Relaxed structures from a DFT study of a free-standing (100) film of 6 cation layers cut from polar orthorhombic (Pca21) ZrO2; polar axis c, 1×2 cell, bare, doped with 2 Al for Zr and 1 O vacancy per 51 Å² cell

They can include metastable forms, forms that only their symmetry keeps from distorting, and reference structures, such as a clean host or a free molecule. Many lattices were held, and may come from another functional. Learned potentials proposed many of the starting structures, and made any amorphous part.

A film (2 Al, 47 O and 22 Zr atoms), relaxed in r2SCAN+rVV10:
71
Lattice="5.0622 0 0 0 10.1693 0 0 0 29.4" pbc="T T F"
O 2.534 2.454 7.01
O 2.534 7.542 7.026
O 0.046 0.047 7.171
O 0.048 5.137 7.171
Zr 1.336 3.736 7.945
Zr 1.331 8.822 7.956
Zr 3.794 1.247 8.09
Zr 3.799 6.332 8.098
O 4.914 2.764 8.824
O 4.912 7.852 8.841
O 2.48 5.015 9.031
O 2.476 10.102 9.038
O 2.473 2.483 9.615
O 2.47 7.571 9.637
O 4.888 0.288 9.889
O 4.891 5.375 9.889
Zr 3.782 3.75 10.558
Zr 3.779 8.837 10.569
Zr 1.354 1.226 10.813
Zr 1.352 6.307 10.826
O 0.321 2.916 11.467
O 0.297 7.985 11.495
O 2.707 5.032 11.798
O 2.703 10.118 11.81
O 2.728 2.496 12.205
O 2.709 7.581 12.242
O 0.31 0.388 12.576
O 0.315 5.474 12.584
Zr 1.391 3.755 13.204
Zr 1.364 8.841 13.218
Zr 3.752 1.209 13.483
Zr 3.784 6.316 13.504
O 4.822 2.938 14.097
O 4.815 8.043 14.153
O 2.435 5.045 14.486
O 2.4 10.128 14.501
O 2.422 2.491 14.827
O 2.414 7.601 14.891
O 4.789 0.418 15.244
O 4.833 5.487 15.24
Zr 3.808 3.733 15.83
Zr 3.741 8.877 15.9
Zr 1.349 1.236 16.147
Zr 1.382 6.301 16.148
O 0.396 2.988 16.743
O 0.21 7.949 16.85
O 2.785 5.064 17.103
O 2.642 10.119 17.161
O 2.796 2.51 17.48
O 2.628 7.59 17.589
O 0.223 0.358 17.861
O 0.421 5.471 17.912
Zr 1.551 3.808 18.53
Zr 1.282 8.857 18.56
Zr 3.841 6.288 18.703
Zr 3.727 1.214 18.842
O 5.022 2.877 19.41
O 4.677 7.991 19.531
O 2.259 0.081 19.71
O 2.794 4.934 19.72
O 2.601 2.617 20.232
O 1.992 7.774 20.461
O 4.649 0.413 20.598
O 4.974 5.53 20.574
Al 4.092 3.891 20.672
Al 0.407 7.155 21.003
Zr 1.079 1.632 21.289
Zr 3.261 9.225 21.385
O 4.946 3.018 21.974
O 4.585 8.027 22.208
O 2.138 0.339 22.39

A film (2 Al, 47 O and 22 Zr atoms), relaxed in r2SCAN+rVV10:
71
Lattice="5.0622 0 0 0 10.1693 0 0 0 29.3" pbc="T T F"
O 2.538 2.452 7.009
O 2.539 7.539 7.007
O 0.048 0.037 7.147
O 0.047 5.122 7.148
Zr 1.334 3.733 7.94
Zr 1.336 8.818 7.939
Zr 3.805 1.239 8.075
Zr 3.802 6.324 8.074
O 4.924 2.747 8.829
O 4.93 7.827 8.827
O 2.483 5.014 9.012
O 2.487 10.098 9.011
O 2.476 2.484 9.619
O 2.482 7.566 9.617
O 4.907 0.263 9.855
O 4.902 5.347 9.858
Zr 3.781 3.748 10.556
Zr 3.787 8.833 10.552
Zr 1.352 1.217 10.797
Zr 1.347 6.306 10.795
O 0.279 2.867 11.49
O 0.3 7.969 11.481
O 2.691 5.03 11.775
O 2.7 10.115 11.769
O 2.699 2.492 12.225
O 2.717 7.581 12.22
O 0.298 0.351 12.541
O 0.289 5.436 12.538
Zr 1.358 3.749 13.204
Zr 1.38 8.837 13.202
Zr 3.792 1.228 13.469
Zr 3.766 6.291 13.467
O 4.818 2.928 14.146
O 4.871 7.958 14.143
O 2.45 10.131 14.446
O 2.416 5.043 14.453
O 2.403 2.513 14.871
O 2.441 7.583 14.86
O 4.863 0.348 15.184
O 4.818 5.446 15.203
Zr 3.727 3.785 15.872
Zr 3.804 8.833 15.853
Zr 1.401 1.172 16.118
Zr 1.321 6.34 16.122
O 0.327 8.019 16.84
O 0.151 2.764 16.856
O 2.6 5.045 17.086
O 2.74 10.103 17.056
O 2.628 2.503 17.547
O 2.731 7.595 17.548
O 0.372 0.318 17.844
O 0.141 5.412 17.812
Zr 1.272 3.794 18.48
Zr 1.477 8.892 18.572
Zr 4.018 1.43 18.679
Zr 3.739 6.347 18.843
O 4.865 2.987 19.483
O 5.02 7.836 19.546
O 2.663 0.19 19.602
O 2.144 5.246 19.651
O 2.471 7.82 20.294
O 0.158 0.457 20.54
O 2.362 2.749 20.551
O 4.432 5.386 20.685
Al 1.779 1.09 20.946
Al 2.954 4.388 21.048
Zr 3.889 9.182 21.237
Zr 0.961 6.587 21.286
O 2.636 0.183 22.167
O 2.045 5.274 22.242
O 5.008 7.944 22.293

A film (2 Al, 47 O and 22 Zr atoms), relaxed in r2SCAN+rVV10:
71
Lattice="5.0622 0 0 0 10.1693 0 0 0 29.1" pbc="T T F"
O 2.57 2.56 7.014
O 0.017 10.155 7.021
O 0.037 5.1 7.068
O 2.551 7.617 7.059
Zr 3.826 1.278 7.958
Zr 1.314 3.813 7.985
Zr 3.823 6.356 8.005
Zr 1.278 8.896 7.982
O 2.538 0.019 8.886
O 0.049 2.531 8.896
O 2.572 5.082 8.943
O 0.011 7.635 8.961
O 0.013 0.001 9.63
O 2.576 2.55 9.621
O 0.03 5.092 9.7
O 2.531 7.643 9.678
Zr 1.296 1.275 10.583
Zr 3.792 3.841 10.643
Zr 3.825 8.903 10.629
Zr 1.258 6.4 10.675
O 2.581 0.03 11.591
O 0.048 2.563 11.608
O 2.484 5.075 11.644
O 5.022 7.623 11.685
O 0.064 0.025 12.205
O 2.575 2.554 12.188
O 5 5.086 12.336
O 2.487 7.624 12.278
Zr 3.847 1.271 13.214
Zr 1.289 3.786 13.18
Zr 3.762 6.393 13.347
Zr 1.291 8.945 13.29
O 2.704 10.09 14.188
O 4.965 2.684 14.282
O 2.402 5.095 14.286
O 5.034 7.743 14.33
O 0.091 0.141 14.809
O 2.471 2.53 14.752
O 2.543 7.642 14.915
O 4.842 5.333 15.012
Zr 3.643 3.839 15.784
Zr 1.13 1.498 15.949
Zr 1.131 6.519 15.937
Zr 3.803 9.025 15.855
O 2.366 0.041 16.746
O 0.247 3.162 16.784
O 2.489 5.204 16.901
O 0.341 8.154 16.888
O 4.952 0.512 17.443
O 2.686 2.631 17.458
O 2.886 7.799 17.559
O 0.045 5.676 17.753
Al 3.462 6.21 18.074
Zr 1.423 9.26 18.326
Al 3.796 1.532 18.374
Zr 1.199 4.003 18.531
O 2.737 0.417 19.309
O 4.875 2.6 19.321
O 2.658 5.433 19.432
O 2.173 8.082 20.043
O 0.201 10.027 20.008
O 2.255 2.954 20.188
O 0.261 4.985 20.289
Zr 1.164 1.434 20.936
Zr 3.623 9.205 20.906
Zr 1.427 6.417 21.01
Zr 3.788 3.937 21.062
O 4.821 7.636 21.44
O 2.465 0.259 21.964
O 4.893 2.51 21.967
O 2.64 5.264 22.086

A film (2 Al, 47 O and 22 Zr atoms), relaxed in r2SCAN+rVV10:
71
Lattice="5.0622 0 0 0 10.1693 0 0 0 29.2" pbc="T T F"
O 2.395 2.41 7.007
O 2.41 7.518 7.007
O 4.977 5.097 7.134
O 4.97 0.001 7.162
Zr 1.195 3.703 7.93
Zr 1.202 8.787 7.948
Zr 3.662 1.209 8.082
Zr 3.671 6.294 8.067
O 4.78 2.722 8.812
O 4.799 7.793 8.839
O 2.354 4.98 8.992
O 2.347 10.066 9.036
O 2.339 2.448 9.62
O 2.347 7.534 9.615
O 4.771 5.309 9.843
O 4.768 0.238 9.879
Zr 3.652 3.712 10.549
Zr 3.647 8.8 10.561
Zr 1.23 1.177 10.814
Zr 1.207 6.273 10.786
O 0.165 2.842 11.471
O 0.146 7.927 11.502
O 2.553 4.996 11.748
O 2.578 10.076 11.81
O 2.585 2.455 12.227
O 2.561 7.546 12.21
O 0.152 5.397 12.524
O 0.181 0.331 12.57
Zr 1.234 3.711 13.186
Zr 1.235 8.792 13.224
Zr 3.64 6.276 13.446
Zr 3.651 1.169 13.494
O 4.695 2.883 14.132
O 4.692 7.962 14.152
O 2.297 5.012 14.409
O 2.295 10.087 14.51
O 2.274 7.554 14.841
O 2.269 2.468 14.875
O 4.689 0.344 15.22
O 4.674 5.418 15.176
Zr 3.626 3.743 15.821
Zr 3.616 8.785 15.899
Zr 1.287 1.118 16.15
Zr 1.216 6.25 16.113
O 0.202 7.966 16.815
O 0.104 2.778 16.898
O 2.347 4.815 16.974
O 2.416 9.92 17.16
O 2.669 7.393 17.493
O 2.65 2.369 17.605
O 0.014 0.31 17.78
O 0.026 5.404 17.797
Al 4.23 1.804 18.137
Al 3.802 6.42 18.513
Zr 1.137 8.828 18.486
Zr 1.359 3.991 18.659
O 4.825 7.581 19.438
O 4.981 2.569 19.518
O 2.76 5.354 19.497
O 2.338 8.063 20.149
O 0.364 10.015 20.239
O 2.346 2.889 20.317
O 0.332 4.976 20.408
Zr 1.152 1.507 21.124
Zr 1.417 6.478 21.125
Zr 3.988 8.886 21.069
Zr 3.836 3.974 21.18
O 2.778 0.288 21.599
O 2.733 5.371 22.137
O 0.082 7.65 22.116
O 4.987 2.641 22.193

A film (2 Al, 47 O and 22 Zr atoms), relaxed in r2SCAN+rVV10:
71
Lattice="5.0622 0 0 0 10.1693 0 0 0 29.3" pbc="T T F"
O 3.277 2.475 7.002
O 3.261 7.543 7.021
O 0.578 4.985 7.212
O 0.578 10.059 7.18
Zr 2.034 3.723 7.925
Zr 2.018 8.805 7.927
Zr 4.446 1.209 8.099
Zr 4.439 6.296 8.131
O 0.793 2.473 8.78
O 0.771 7.575 8.814
O 2.942 0.085 9.033
O 2.932 5.168 9.069
O 3.23 2.641 9.636
O 3.213 7.722 9.65
O 0.296 0.227 9.918
O 0.279 5.325 9.959
Zr 1.784 1.501 10.549
Zr 1.781 6.585 10.577
Zr 4.091 4.055 10.885
Zr 4.112 9.135 10.862
O 0.517 2.767 11.474
O 0.502 7.826 11.507
O 2.589 0.043 11.806
O 2.568 5.133 11.854
O 2.933 2.581 12.259
O 2.931 7.665 12.297
O 5.014 10.052 12.619
O 4.981 4.951 12.687
Zr 1.438 3.662 13.239
Zr 1.429 8.753 13.244
Zr 3.731 1.135 13.543
Zr 3.724 6.226 13.61
O 0.155 2.419 14.171
O 0.146 7.536 14.245
O 2.223 0.059 14.49
O 2.177 5.143 14.562
O 2.568 2.599 14.922
O 2.579 7.675 14.958
O 4.627 0.21 15.277
O 4.563 5.351 15.393
Zr 1.069 1.475 15.909
Zr 1.102 6.562 15.949
Zr 3.379 9.142 16.24
Zr 3.298 4.034 16.287
O 4.861 2.785 16.879
O 4.796 7.707 17.04
O 1.722 9.987 17.005
O 1.646 4.96 17.167
O 2.26 2.402 17.599
O 2.28 7.555 17.678
O 4.281 10.162 17.926
O 4.079 5.041 18.04
Al 3.773 6.765 18.237
Al 3.282 1.304 18.632
Zr 0.681 3.694 18.566
Zr 0.849 9.036 18.735
O 4.433 2.373 19.502
O 2.144 0.306 19.567
O 4.572 7.51 19.61
O 1.921 2.921 20.233
O 0.041 4.855 20.327
O 1.908 7.942 20.376
O 4.882 9.991 20.502
Zr 3.565 3.78 21.105
Zr 0.952 1.332 21.189
Zr 0.74 6.543 21.204
Zr 3.385 8.968 21.311
O 2.415 5.365 21.663
O 2.253 0.199 22.215
O 4.671 2.531 22.171
O 4.57 7.666 22.298

A film (2 Al, 47 O and 22 Zr atoms), relaxed in r2SCAN+rVV10:
71
Lattice="5.0622 0 0 0 10.1693 0 0 0 29.1" pbc="T T F"
O 0.061 4.727 7.001
O 0.055 9.856 7.022
O 2.589 7.427 7.117
O 2.526 2.273 7.262
Zr 3.877 6.026 7.868
Zr 3.865 0.9 7.979
Zr 1.304 8.628 8.079
Zr 1.272 3.549 8.153
O 0.008 7.281 8.816
O 2.546 4.972 8.946
O 4.934 2.269 8.964
O 2.443 10.081 9.029
O 5.048 4.858 9.603
O 4.969 9.903 9.643
O 2.325 7.63 9.854
O 2.176 2.658 10.052
Zr 1.021 6.272 10.633
Zr 0.965 1.132 10.666
Zr 3.675 3.871 10.696
Zr 3.528 8.962 10.82
O 4.777 7.486 11.528
O 2.657 0.495 11.65
O 4.706 2.391 11.668
O 2.2 4.903 11.701
O 4.751 5.092 12.249
O 0.092 10.014 12.324
O 2.496 8.088 12.484
Zr 3.832 1.164 13.408
Zr 3.87 6.78 13.436
Al 1.277 9.087 13.361
Zr 1.111 4.2 13.461
O 2.137 0.222 14.21
O 0.059 2.598 14.192
O 0.441 7.738 14.154
O 2.503 5.417 14.308
O 2.578 2.767 14.435
O 0.003 5.312 14.843
O 4.698 0.175 14.992
O 2.97 7.827 15.088
Zr 3.718 3.96 15.73
Zr 1.253 1.364 15.819
Zr 1.364 6.737 15.95
Al 3.81 9.117 15.981
O 0.212 3.042 16.615
O 2.69 0.052 16.849
O 0.067 8.203 16.761
O 2.635 5.226 16.869
O 2.605 2.641 17.222
O 0.275 0.581 17.549
O 0.184 5.576 17.529
O 2.403 7.666 17.622
Zr 1.274 3.981 18.284
Zr 1.209 9.109 18.429
Zr 3.719 1.404 18.478
Zr 3.754 6.486 18.587
O 4.836 2.972 19.211
O 4.932 7.953 19.41
O 2.542 0.104 19.489
O 2.441 5.203 19.476
O 2.418 2.646 20.006
O 5.032 0.256 20.16
O 4.91 5.407 20.262
O 2.514 7.72 20.305
Zr 3.748 3.931 20.995
Zr 1.328 1.355 21.126
Zr 3.83 9.025 21.109
Zr 1.281 6.438 21.211
O 5.039 2.675 21.9
O 2.576 0.153 22.099
O 2.478 5.096 22.089
O 0.035 7.814 22.078

A film (2 Al, 47 O and 22 Zr atoms), relaxed in r2SCAN+rVV10:
71
Lattice="5.0622 0 0 0 10.1693 0 0 0 29.3" pbc="T T F"
O 0.113 0.261 6.982
O 2.562 2.793 7.123
O 2.507 7.786 7.086
O 4.94 5.236 7.322
Zr 3.91 1.478 7.926
Zr 1.323 9.13 7.976
Zr 1.289 3.966 8.116
Zr 3.719 6.564 8.186
O 2.674 0.218 8.8
O 5.051 7.912 8.927
O 5.011 2.768 9
O 2.212 5.469 9.142
O 0.096 0.278 9.673
O 2.486 8.004 9.683
O 2.326 2.974 9.826
O 4.601 5.595 10.029
Zr 1.075 6.883 10.612
Zr 3.689 9.382 10.626
Zr 1 1.75 10.789
Zr 3.28 4.376 10.971
O 2.568 0.62 11.472
O 4.676 2.999 11.748
O 4.823 7.974 11.709
O 1.698 5.384 11.814
O 4.987 0.287 12.308
O 2.318 8.089 12.299
O 2.162 2.93 12.487
O 4.109 5.479 12.758
Al 0.959 9.092 13.034
Zr 0.642 4.18 13.188
Al 3.709 7.215 13.172
Zr 3.474 1.427 13.334
O 2.009 0.078 13.996
O 5.012 8.078 14.169
O 4.988 2.623 14.352
O 2.765 7.219 14.817
O 4.473 0.308 15.028
O 0.394 4.998 15.049
O 2.606 2.475 15.108
Zr 1.18 1.08 15.676
Zr 3.858 8.757 15.892
Zr 4.079 3.553 16.099
Zr 1.476 6.322 16.08
O 2.238 9.827 16.647
O 2.807 4.998 16.817
O 0.112 7.545 16.943
O 0.405 2.431 17.091
O 2.683 7.525 17.587
O 4.907 9.987 17.571
O 0.268 5.02 17.665
O 3.023 2.589 17.762
Zr 1.389 8.943 18.446
Zr 1.571 3.776 18.591
Zr 4.062 6.367 18.591
Zr 4.176 1.291 18.764
O 2.641 0.061 19.36
O 2.866 5.014 19.521
O 0.401 7.499 19.559
O 0.546 2.407 19.706
O 3.016 7.455 20.32
O 0.261 10.043 20.282
O 0.425 4.893 20.389
O 3.116 2.331 20.501
Zr 1.738 1.026 21.218
Zr 1.797 6.11 21.236
Zr 4.342 8.587 21.289
Zr 4.382 3.564 21.417
O 2.952 9.861 22.088
O 3.038 4.887 22.217
O 0.541 7.377 22.231
O 0.555 2.282 22.318

A film (2 Al, 47 O and 22 Zr atoms), relaxed in r2SCAN+rVV10:
71
Lattice="5.0622 0 0 0 10.1693 0 0 0 29.3" pbc="T T F"
O 4.769 0.764 6.995
O 2.201 3.186 7.132
O 4.718 5.749 7.071
O 2.186 8.226 7.115
Zr 0.923 9.629 7.902
Zr 0.909 4.502 7.989
Zr 3.489 1.948 8.057
Zr 3.461 7.011 8.077
O 4.763 8.364 8.837
O 2.355 0.474 8.885
O 4.768 3.252 8.98
O 2.242 5.614 8.996
O 4.853 0.683 9.615
O 4.733 5.783 9.719
O 2.346 2.965 9.801
O 2.392 8.053 9.827
Zr 3.635 9.514 10.537
Zr 3.545 4.415 10.645
Zr 1.01 1.836 10.791
Zr 1.071 6.863 10.763
O 4.896 8.273 11.536
O 2.19 0.333 11.626
O 1.983 5.283 11.649
O 4.724 3.118 11.69
O 4.779 0.52 12.247
O 4.532 5.62 12.406
O 2.084 2.855 12.476
O 2.162 7.752 12.565
Zr 0.894 9.269 13.159
Zr 3.437 1.672 13.315
Zr 0.841 4.337 13.3
Al 3.389 6.677 13.284
O 2.495 0.066 14.194
O 4.475 7.781 14.177
O 4.907 2.747 14.259
O 2.418 5.605 14.33
O 0.179 10.072 15.002
O 2.572 2.489 15.135
O 0.173 4.981 15.238
Al 1.615 5.748 15.922
Zr 1.717 0.871 16.016
Zr 4.128 3.47 16.116
Zr 4.492 8.478 16.059
O 1.135 7.368 16.474
O 3.05 9.761 16.901
O 0.295 2.053 16.983
O 2.626 4.753 17.012
O 3.504 7.315 17.525
O 0.505 9.663 17.609
O 2.868 2.093 17.693
O 0.078 4.472 17.796
Zr 1.902 8.318 18.375
Zr 4.223 0.762 18.57
Zr 1.562 3.322 18.622
Zr 4.06 5.811 18.767
O 0.617 7.02 19.25
O 2.81 9.763 19.513
O 0.2 2.179 19.617
O 2.612 4.706 19.69
O 2.954 7.255 20.223
O 0.143 9.905 20.342
O 2.645 2.261 20.439
O 0.027 4.842 20.514
Zr 1.43 6.14 21.17
Zr 1.29 1.083 21.321
Zr 3.854 8.763 21.255
Zr 3.816 3.59 21.409
O 0.226 7.495 22.009
O 2.594 9.953 22.22
O 0.053 2.292 22.305
O 2.598 4.893 22.296

A film (2 Al, 47 O and 22 Zr atoms), relaxed in r2SCAN+rVV10:
71
Lattice="5.0622 0 0 0 10.1693 0 0 0 29.4" pbc="T T F"
O 0.46 5.585 7.009
O 0.296 0.462 7.222
O 2.976 3.071 7.246
O 2.73 7.997 7.191
Zr 4.191 6.794 7.937
Zr 1.677 4.387 8.053
Zr 4.168 1.742 8.187
Zr 1.538 9.303 8.162
O 2.732 0.546 9.018
O 0.535 3.001 8.98
O 3.11 5.497 8.983
O 0.032 8.205 8.956
O 0.564 5.577 9.655
O 0.162 0.501 9.889
O 2.482 8.284 9.912
O 3.148 2.957 10.016
Zr 1.603 1.761 10.553
Zr 4.332 4.455 10.706
Zr 3.967 9.377 10.863
Zr 1.516 6.867 10.971
O 4.873 7.746 11.611
O 0.661 3.073 11.721
O 2.891 5.52 11.699
O 2.741 0.697 11.833
O 0.245 5.443 12.381
O 2.437 8.084 12.553
O 5.02 10.07 12.643
Zr 3.814 6.649 13.452
Al 1.147 8.983 13.451
Zr 1.016 3.983 13.627
Zr 3.617 1.016 13.736
O 4.459 2.819 14.046
O 0.348 7.648 14.267
O 2.51 5.208 14.352
O 2.004 10.147 14.477
O 2.136 2.524 14.85
O 4.994 5.179 14.982
O 2.906 7.611 15.21
O 4.542 0.091 15.292
Zr 3.598 3.87 15.892
Zr 1.284 6.577 15.974
Al 3.734 8.883 16.146
Zr 1.201 1.018 16.194
O 4.994 2.617 16.676
O 2.136 4.863 16.925
O 5.042 7.936 16.878
O 2.579 9.852 17.13
O 2.336 2.261 17.608
O 4.664 5.02 17.596
O 2.216 7.279 17.791
O 0.124 0.209 17.878
Zr 0.918 3.634 18.37
Zr 0.99 8.679 18.669
Zr 3.5 0.977 18.78
Zr 3.424 6.041 18.831
O 4.693 2.514 19.449
O 4.668 7.507 19.547
O 2.15 4.685 19.646
O 2.354 9.766 19.764
O 2.356 2.064 20.414
O 4.665 4.962 20.412
O 2.278 7.206 20.499
O 4.84 9.946 20.46
Zr 3.61 3.427 21.244
Zr 3.617 8.524 21.323
Zr 1.165 0.834 21.439
Zr 1.072 5.908 21.414
O 4.918 2.231 22.176
O 2.309 4.615 22.292
O 4.887 7.285 22.257
O 2.385 9.754 22.391
